Relaxed surfaces of Ni26In8N8Pd2Ga3Mg (Pm)

Miller indices refer to the conventional cell with roughly a = 7.7 Å, b = 7.5 Å, c = 10.0 Å, beta = 101.1°. A slab's termination, or an adsorbate's site, needn't be the most stable one. Unless it was free, the lattice is the bulk crystal's, which may come from another functional.

A (001) slab (6 Ga, 16 In, 2 Mg, 16 N, 52 Ni and 4 Pd atoms), relaxed in r2SCAN with the first 36 atoms held:
96
Lattice="7.5199 0 0 0 7.6356 0 0 0 32.3418" pbc="T T F"
In 3.76 5.718 13.046
Ni 1.892 0.065 13.089
Ni 5.627 0.065 13.089
In 0 1.867 13.1
In 3.76 1.914 13.149
Ni 1.889 3.765 13.081
Ni 5.631 3.765 13.081
Mg 0 5.775 13.069
Pd 1.931 5.805 15.026
Pd 5.589 5.805 15.026
Ga 0 0.008 15.241
Ni 1.919 1.791 15.211
Ni 5.601 1.791 15.211
In 0 3.809 15.189
Ga 3.76 0.043 15.287
Ga 3.76 3.777 15.274
Ni 0 1.866 17.065
N 1.878 1.888 17.127
Ni 3.76 1.908 17.055
N 5.642 1.888 17.127
Ni 1.915 3.809 17.094
Ni 5.605 3.809 17.094
Ni 1.88 7.6 17.095
Ni 5.639 7.6 17.095
Ni 0 5.711 17.185
Ni 3.76 5.699 17.172
N 1.88 5.705 17.269
N 5.64 5.705 17.269
Ni 1.882 1.886 19.07
Ni 5.638 1.886 19.07
In 0 3.785 19.09
In 3.76 3.79 19.101
Ni 1.882 5.719 19.149
Ni 5.638 5.719 19.149
In 0 7.632 19.099
In 3.76 7.63 19.086
Ni 1.931 1.905 7.344
Ni 5.589 1.905 7.344
N 1.88 3.815 7.273
N 5.64 3.815 7.273
N 1.879 7.632 7.272
N 5.641 7.632 7.272
Ni 3.76 0.05 7.355
Ni 3.76 3.762 7.357
Ni 0 3.871 7.358
Ni 1.824 5.723 7.351
Ni 5.696 5.723 7.351
Ni 0 7.576 7.363
In 0 1.91 9.164
In 3.76 1.904 9.224
Ni 1.885 3.812 9.232
Ni 5.635 3.812 9.232
In 0 5.719 9.239
In 3.76 5.725 9.162
Ni 1.878 7.634 9.23
Ni 5.642 7.634 9.23
Ni 0 0 11.155
Ni 1.877 1.907 11.163
Ni 5.643 1.907 11.163
Ni 0 3.818 11.18
N 1.873 3.822 11.175
Ni 3.76 3.814 11.161
N 5.647 3.822 11.175
Ni 1.884 5.726 11.166
Ni 5.636 5.726 11.166
N 1.876 7.629 11.176
Ni 3.76 7.632 11.156
N 5.644 7.629 11.176
Ni 3.76 1.903 21.032
Ni 1.876 7.624 21.015
Ni 5.644 7.624 21.015
Ni 0 1.913 21.067
N 1.875 1.901 21.05
N 5.645 1.901 21.05
Ni 1.871 3.794 21.057
Ni 5.649 3.794 21.057
Ni 0 5.694 21.074
N 1.87 5.698 21.078
Ni 3.76 5.686 21.066
N 5.65 5.698 21.078
Ni 1.935 1.855 22.944
Ni 5.585 1.855 22.944
Ni 1.84 5.742 22.94
Ni 5.68 5.742 22.94
In 3.76 7.579 22.944
In 0 0.045 22.995
Mg 0 3.757 23.043
In 3.76 3.822 23.026
Ni 1.957 7.508 24.863
Ni 5.563 7.508 24.863
Pd 1.873 3.929 25
Pd 5.647 3.929 25
Ga 0 5.783 25.03
Ga 3.76 1.781 25.077
Ga 3.76 5.81 25.213
In 0 1.817 25.4

A (001) slab (6 Ga, 16 In, 2 Mg, 16 N, 52 Ni and 4 Pd atoms), relaxed in r2SCAN with the first 46 atoms held:
96
Lattice="7.5199 0 0 0 7.6356 0 0 0 32.3087" pbc="T T F"
Pd 1.931 5.805 13.011
Pd 5.589 5.805 13.011
Ga 0 0.008 13.226
Ni 1.919 1.791 13.196
Ni 5.601 1.791 13.196
In 0 3.809 13.175
Ga 3.76 0.043 13.272
Ga 3.76 3.777 13.259
Ni 0 1.866 15.05
Ni 3.76 1.908 15.04
N 1.878 1.888 15.112
N 5.642 1.888 15.112
Ni 1.915 3.809 15.079
Ni 5.605 3.809 15.079
Ni 1.88 7.6 15.08
Ni 5.639 7.6 15.08
Ni 0 5.711 15.17
Ni 3.76 5.699 15.157
N 1.88 5.705 15.254
N 5.64 5.705 15.254
Ni 1.882 1.886 17.055
Ni 5.638 1.886 17.055
In 0 3.785 17.075
In 3.76 3.79 17.086
Ni 1.882 5.719 17.134
Ni 5.638 5.719 17.134
In 0 7.632 17.084
In 3.76 7.63 17.071
Ni 0 1.904 19.028
N 1.873 1.897 19.031
Ni 3.76 1.886 19.014
N 5.647 1.897 19.031
Ni 1.873 3.795 19.036
Ni 5.647 3.795 19.036
Ni 0 5.701 19.029
Ni 3.76 5.713 19.034
Ni 1.884 7.625 19.038
Ni 5.636 7.625 19.038
N 1.875 5.704 19.066
N 5.645 5.704 19.066
In 3.76 3.794 20.916
Mg 0 3.851 20.938
Ni 1.889 1.841 20.951
Ni 5.631 1.841 20.951
Ni 1.892 5.777 20.959
Ni 5.627 5.777 20.959
In 0 1.911 6.979
In 3.76 1.915 6.973
In 0 5.713 6.983
In 3.76 5.709 6.976
Ni 1.884 0.002 7.325
Ni 5.636 0.002 7.325
Ni 1.875 3.805 7.364
Ni 5.645 3.805 7.364
Ni 3.76 0.004 9.144
Ni 0 7.624 9.139
Ni 1.887 1.905 9.189
Ni 5.633 1.905 9.189
Ni 0 3.82 9.213
N 1.872 3.821 9.203
Ni 3.76 3.8 9.189
N 5.648 3.821 9.203
Ni 1.872 5.723 9.174
Ni 5.648 5.723 9.174
N 1.875 7.625 9.159
N 5.644 7.625 9.159
In 3.76 5.726 11.028
Ni 1.887 0.05 11.057
Ni 5.633 0.05 11.057
In 0 1.854 11.089
In 3.76 1.895 11.137
Ni 1.896 3.755 11.111
Ni 5.624 3.755 11.111
Mg 0 5.777 11.054
In 0 7.587 20.999
In 3.76 7.617 21.045
Pd 1.927 3.867 22.869
Pd 5.593 3.867 22.869
Ni 1.911 7.541 23.043
Ni 5.608 7.541 23.043
In 0 1.912 23.121
Ga 0 5.698 23.14
Ga 3.76 1.89 23.164
Ga 3.76 5.737 23.247
Ni 3.76 0.046 24.823
Ni 1.834 5.692 24.832
Ni 5.685 5.692 24.832
Ni 0 7.539 24.819
Ni 1.986 1.919 24.865
Ni 5.534 1.919 24.865
N 1.877 7.625 24.941
N 5.643 7.625 24.941
Ni 3.76 3.754 24.977
Ni 0 3.881 24.984
N 1.88 3.807 25.157
N 5.64 3.807 25.157

A (100) slab (6 Ga, 16 In, 2 Mg, 16 N, 52 Ni and 4 Pd atoms), relaxed in r2SCAN with the first 38 atoms held:
96
Lattice="7.5199 0 0 0 10.0701 0 0 0 28.8996" pbc="T T F"
In 0 0.361 11.685
In 3.76 0.373 11.681
Ni 1.884 8.512 12.052
Ni 5.636 8.512 12.052
In 0 6.607 12.375
In 3.76 6.568 12.431
Ni 1.919 4.52 12.704
Ni 5.601 4.52 12.704
Ni 0 2.715 13.131
N 1.878 2.658 13.165
Ni 3.76 2.733 13.171
N 5.642 2.658 13.165
Ni 1.882 0.751 13.534
Ni 5.638 0.751 13.534
Ni 0 8.887 13.928
N 1.873 8.883 13.923
Ni 3.76 8.898 13.909
N 5.647 8.883 13.923
Ni 1.889 6.988 14.235
Ni 5.631 6.988 14.235
Ga 3.76 4.837 14.665
In 0 4.927 14.68
Ni 1.915 3.057 15.045
Ni 5.605 3.057 15.045
In 0 1.094 15.402
In 3.76 1.084 15.409
Ni 1.873 9.241 15.787
Ni 5.647 9.241 15.787
In 3.76 7.395 16.145
Mg 0 7.384 16.205
Pd 1.931 5.469 16.609
Pd 5.589 5.469 16.609
N 1.88 3.248 16.938
N 5.64 3.248 16.938
Ni 0 3.331 16.928
Ni 3.76 3.342 16.915
Ni 1.882 1.405 17.312
Ni 5.638 1.405 17.312
In 0 3.08 7.08
Ga 3.76 2.795 7.25
In 0 9.531 7.609
In 3.76 9.604 7.603
Ni 1.888 1.448 7.81
Ni 5.632 1.448 7.81
In 3.76 6.07 8.052
Mg 0 5.978 8.311
Ni 1.946 7.853 8.381
Ni 5.574 7.853 8.381
Pd 2.047 4.105 8.716
Pd 5.473 4.105 8.716
N 1.869 1.708 9.597
N 5.651 1.708 9.597
Ni 0 1.975 9.607
Ni 3.76 1.959 9.627
Ni 1.879 9.941 9.828
Ni 5.641 9.941 9.828
Ni 0 8.078 10.146
N 1.881 8.053 10.187
N 5.638 8.053 10.187
Ni 3.76 8.076 10.255
Ni 1.863 6.161 10.527
Ni 5.657 6.161 10.527
Ga 0 4.258 10.751
Ga 3.76 4.259 10.793
Ni 1.858 2.441 11.289
Ni 5.661 2.441 11.289
N 1.871 9.539 17.699
Ni 3.76 9.539 17.718
N 5.649 9.539 17.699
Ni 0 9.596 17.679
Ni 1.849 7.727 18.205
Ni 5.671 7.727 18.205
Ga 3.76 5.605 18.511
Ga 0 5.696 18.461
Ni 1.84 3.794 18.736
Ni 5.68 3.794 18.736
In 3.76 1.881 19.132
In 0 1.857 19.199
Ni 1.903 0.017 19.519
Ni 5.617 0.017 19.519
Ni 1.891 5.905 20.057
Ni 5.629 5.905 20.057
In 3.76 7.851 20.224
In 0 7.844 20.289
Ni 0 4.202 20.529
Ni 3.76 4.132 20.585
N 1.873 4.151 20.653
N 5.647 4.151 20.653
Ni 1.943 2.31 20.934
Ni 5.577 2.31 20.934
Ni 3.76 0.501 21.333
Ni 0 0.442 21.388
N 1.875 0.505 21.429
N 5.645 0.505 21.429
Ni 1.908 8.808 21.615
Ni 5.612 8.808 21.615

A (001) slab (3 Ga, 8 In, 1 Mg, 8 N, 26 Ni and 2 Pd atoms), relaxed in RPBE with the first 12 atoms held:
48
Lattice="7.6645 0 0 0 7.7822 0 0 0 22.6423" pbc="T T F"
Ni 3.832 0.001 11.248
Ni 0 3.901 11.235
N 1.908 3.894 11.243
Ni 3.832 3.882 11.229
N 5.756 3.894 11.243
Ni 1.911 5.827 11.245
Ni 5.754 5.827 11.245
Ni 0 7.77 11.244
Ni 1.923 1.952 11.251
Ni 5.742 1.952 11.251
N 1.911 7.774 11.279
N 5.753 7.774 11.279
N 1.916 -0.001 7.277
N 5.748 -0.001 7.277
N 1.916 3.89 7.265
N 5.748 3.89 7.265
Ni 3.832 0.046 7.377
Ni 1.964 1.944 7.363
Ni 5.7 1.944 7.363
Ni 3.832 3.842 7.367
Ni 0 3.941 7.371
Ni 1.867 5.836 7.363
Ni 5.798 5.836 7.363
Ni 0 7.731 7.377
In 0 1.942 9.22
In 3.832 5.836 9.218
Ni 1.914 0 9.283
Ni 5.75 0 9.283
In 3.832 1.943 9.271
Ni 1.917 3.89 9.265
Ni 5.747 3.89 9.265
In 0 5.838 9.276
Ni 1.865 0.02 13.164
Ni 5.8 0.02 13.164
In 3.832 1.906 13.247
Ni 1.965 3.866 13.16
Ni 5.699 3.866 13.16
In 0 2.021 13.274
Mg 0 5.78 13.304
In 3.832 5.86 13.287
Ni 1.975 1.804 15.17
Ni 5.69 1.804 15.17
Pd 1.925 5.978 15.304
Pd 5.74 5.978 15.304
Ga 0 0.064 15.375
Ga 3.832 3.796 15.476
Ga 3.832 0.097 15.628
In 0 3.821 15.799

A (001) slab with O added as an adsorbate (3 Ga, 8 In, 1 Mg, 8 N, 26 Ni, 1 O and 2 Pd atoms), relaxed in RPBE with the first 32 atoms held:
49
Lattice="7.6645 0 0 0 7.7822 0 0 0 22.6423" pbc="T T F"
N 1.916 -0.001 6.027
N 5.748 -0.001 6.027
N 1.916 3.89 6.015
N 5.748 3.89 6.015
Ni 3.832 0.046 6.127
Ni 1.964 1.944 6.113
Ni 5.7 1.944 6.113
Ni 3.832 3.842 6.117
Ni 0 3.941 6.121
Ni 1.867 5.836 6.113
Ni 5.798 5.836 6.113
Ni 0 7.731 6.127
Ni 1.914 0 8.033
Ni 5.75 0 8.033
In 0 1.942 7.97
In 3.832 1.943 8.021
Ni 1.917 3.89 8.015
Ni 5.747 3.89 8.015
In 0 5.838 8.026
In 3.832 5.836 7.968
Ni 3.832 0.001 9.998
Ni 1.923 1.952 10.001
Ni 5.742 1.952 10.001
Ni 0 3.901 9.985
N 1.908 3.894 9.993
Ni 3.832 3.882 9.979
N 5.756 3.894 9.993
Ni 1.911 5.827 9.995
Ni 5.754 5.827 9.995
Ni 0 7.77 9.994
N 1.911 7.774 10.029
N 5.753 7.774 10.029
Ni 1.852 0.022 11.931
In 3.866 1.922 11.916
Ni 1.922 3.864 11.916
Ni 5.726 3.882 11.889
Ni 5.787 7.748 11.948
In 3.8 5.857 12.029
In 7.654 1.981 12.084
Mg 7.656 5.786 12.069
Ni 2.237 1.929 13.855
Ni 5.33 2.095 14.026
Pd 5.709 5.751 14.046
Pd 1.867 6.018 14.078
Ga 3.68 3.912 14.247
Ga 3.899 0.039 14.347
Ga 7.448 7.749 14.274
In 0.063 3.779 14.639
O 6.97 1.647 15.063

A (001) slab with O added as an adsorbate (3 Ga, 8 In, 1 Mg, 8 N, 26 Ni, 1 O and 2 Pd atoms), relaxed in RPBE with the first 32 atoms held:
49
Lattice="7.6645 0 0 0 7.7822 0 0 0 22.6423" pbc="T T F"
N 1.916 -0.001 6.027
N 5.748 -0.001 6.027
N 1.916 3.89 6.015
N 5.748 3.89 6.015
Ni 3.832 0.046 6.127
Ni 1.964 1.944 6.113
Ni 5.7 1.944 6.113
Ni 3.832 3.842 6.117
Ni 0 3.941 6.121
Ni 1.867 5.836 6.113
Ni 5.798 5.836 6.113
Ni 0 7.731 6.127
Ni 1.914 0 8.033
Ni 5.75 0 8.033
In 0 1.942 7.97
In 3.832 1.943 8.021
Ni 1.917 3.89 8.015
Ni 5.747 3.89 8.015
In 0 5.838 8.026
In 3.832 5.836 7.968
Ni 3.832 0.001 9.998
Ni 1.923 1.952 10.001
Ni 5.742 1.952 10.001
Ni 0 3.901 9.985
N 1.908 3.894 9.993
Ni 3.832 3.882 9.979
N 5.756 3.894 9.993
Ni 1.911 5.827 9.995
Ni 5.754 5.827 9.995
Ni 0 7.77 9.994
N 1.911 7.774 10.029
N 5.753 7.774 10.029
Ni 1.982 3.867 11.899
Ni 5.682 3.867 11.899
In 3.832 1.87 11.978
Mg 0 5.723 12.046
In 3.832 5.891 12.009
Ni 1.813 7.781 11.951
Ni 5.852 7.781 11.951
In 0 2.053 12.053
Ni 2.091 2.014 13.902
Ni 5.573 2.014 13.902
Pd 1.958 5.856 14.042
Pd 5.706 5.856 14.042
Ga 0 7.7 14.091
Ga 3.832 3.822 14.167
Ga 3.832 0.087 14.391
In 0 3.886 14.737
O 0 1.617 14.954

A (001) slab with O added as an adsorbate (3 Ga, 8 In, 1 Mg, 8 N, 26 Ni, 1 O and 2 Pd atoms), relaxed in RPBE with the first 32 atoms held:
49
Lattice="7.6645 0 0 0 7.7822 0 0 0 22.6423" pbc="T T F"
N 1.916 -0.001 6.027
N 5.748 -0.001 6.027
N 1.916 3.89 6.015
N 5.748 3.89 6.015
Ni 3.832 0.046 6.127
Ni 1.964 1.944 6.113
Ni 5.7 1.944 6.113
Ni 3.832 3.842 6.117
Ni 0 3.941 6.121
Ni 1.867 5.836 6.113
Ni 5.798 5.836 6.113
Ni 0 7.731 6.127
Ni 1.914 0 8.033
Ni 5.75 0 8.033
In 0 1.942 7.97
In 3.832 1.943 8.021
Ni 1.917 3.89 8.015
Ni 5.747 3.89 8.015
In 0 5.838 8.026
In 3.832 5.836 7.968
Ni 3.832 0.001 9.998
Ni 1.923 1.952 10.001
Ni 5.742 1.952 10.001
Ni 0 3.901 9.985
N 1.908 3.894 9.993
Ni 3.832 3.882 9.979
N 5.756 3.894 9.993
Ni 1.911 5.827 9.995
Ni 5.754 5.827 9.995
Ni 0 7.77 9.994
N 1.911 7.774 10.029
N 5.753 7.774 10.029
Ni 1.921 0.044 11.877
Ni 5.763 0.018 11.933
Ni 1.926 3.918 11.865
Ni 5.715 3.853 11.864
In 0.051 1.994 12.084
In 3.811 1.959 12.115
Mg 7.662 5.826 12.083
In 3.804 5.785 12.209
Ni 5.82 1.94 13.925
Ni 1.971 1.468 14.06
Pd 5.765 5.539 14.137
Pd 1.805 6.449 14.11
Ga 7.359 0.064 14.286
Ga 4.167 0.045 14.435
In 0.588 3.971 14.535
Ga 4.168 3.45 14.83
O 2.412 2.952 15.305

A (001) slab with CO added as an adsorbate (1 C, 3 Ga, 8 In, 1 Mg, 8 N, 26 Ni, 1 O and 2 Pd atoms), relaxed in RPBE with the first 32 atoms held:
50
Lattice="7.6645 0 0 0 7.7822 0 0 0 22.6423" pbc="T T F"
N 1.916 -0.001 6.027
N 5.748 -0.001 6.027
N 1.916 3.89 6.015
N 5.748 3.89 6.015
Ni 3.832 0.046 6.127
Ni 1.964 1.944 6.113
Ni 5.7 1.944 6.113
Ni 3.832 3.842 6.117
Ni 0 3.941 6.121
Ni 1.867 5.836 6.113
Ni 5.798 5.836 6.113
Ni 0 7.731 6.127
Ni 1.914 0 8.033
Ni 5.75 0 8.033
In 0 1.942 7.97
In 3.832 1.943 8.021
Ni 1.917 3.89 8.015
Ni 5.747 3.89 8.015
In 0 5.838 8.026
In 3.832 5.836 7.968
Ni 3.832 0.001 9.998
Ni 1.923 1.952 10.001
Ni 5.742 1.952 10.001
Ni 0 3.901 9.985
N 1.908 3.894 9.993
Ni 3.832 3.882 9.979
N 5.756 3.894 9.993
Ni 1.911 5.827 9.995
Ni 5.754 5.827 9.995
Ni 0 7.77 9.994
N 1.911 7.774 10.029
N 5.753 7.774 10.029
Ni 1.852 0.017 11.948
Ni 5.828 0.021 11.924
Ni 1.975 3.863 11.879
Ni 5.681 3.921 11.909
Mg 7.658 5.748 12.016
In 3.817 5.897 11.986
In 3.899 1.882 12.082
In 7.633 2.023 12.081
Ni 1.995 2.103 13.883
Pd 1.907 5.749 14.037
Pd 5.675 5.941 14.009
Ga 0.163 7.708 14.076
Ni 5.727 1.212 14.25
Ga 3.853 3.912 14.177
Ga 3.495 0.023 14.399
In 7.493 3.849 14.546
C 5.719 1.57 15.987
O 5.698 1.675 17.144

A (001) slab with CO added as an adsorbate (1 C, 3 Ga, 8 In, 1 Mg, 8 N, 26 Ni, 1 O and 2 Pd atoms), relaxed in RPBE with the first 28 atoms held:
50
Lattice="7.6645 0 0 0 7.7822 0 0 0 22.6423" pbc="T T F"
In 0 3.821 5.594
Ga 3.832 0.097 5.764
Ga 3.832 3.796 5.917
Ga 0 0.064 6.017
Pd 1.925 5.978 6.088
Pd 5.74 5.978 6.088
Ni 1.975 1.804 6.223
Ni 5.69 1.804 6.223
In 3.832 1.906 8.145
In 0 2.021 8.118
Mg 0 5.78 8.089
In 3.832 5.86 8.105
Ni 1.865 0.02 8.229
Ni 5.8 0.02 8.229
Ni 1.965 3.866 8.233
Ni 5.699 3.866 8.233
Ni 3.832 0.001 10.144
Ni 1.923 1.952 10.142
Ni 5.742 1.952 10.142
N 1.908 3.894 10.149
N 5.756 3.894 10.149
Ni 1.911 5.827 10.147
Ni 5.754 5.827 10.147
Ni 0 7.77 10.149
N 1.911 7.774 10.113
N 5.753 7.774 10.113
Ni 0 3.901 10.158
Ni 3.832 3.882 10.163
In 3.838 1.944 12.114
In 7.661 1.944 12.145
Ni 1.917 3.902 12.116
Ni 5.753 3.944 12.147
Ni 5.757 7.74 12.124
Ni 1.913 7.771 12.095
In 3.846 5.838 12.18
In 7.65 5.838 12.152
Ni 3.833 0.047 13.988
Ni 1.957 1.943 14.019
Ni 3.832 3.839 14
Ni 0.002 3.888 13.992
Ni 1.895 5.837 14.007
Ni 0 7.781 13.983
N 5.752 0.037 14.078
Ni 5.705 1.942 14.054
N 5.752 3.846 14.096
N 1.917 3.89 14.123
N 1.917 7.78 14.111
Ni 5.761 5.831 14.44
C 5.75 5.845 16.244
O 5.753 5.854 17.397
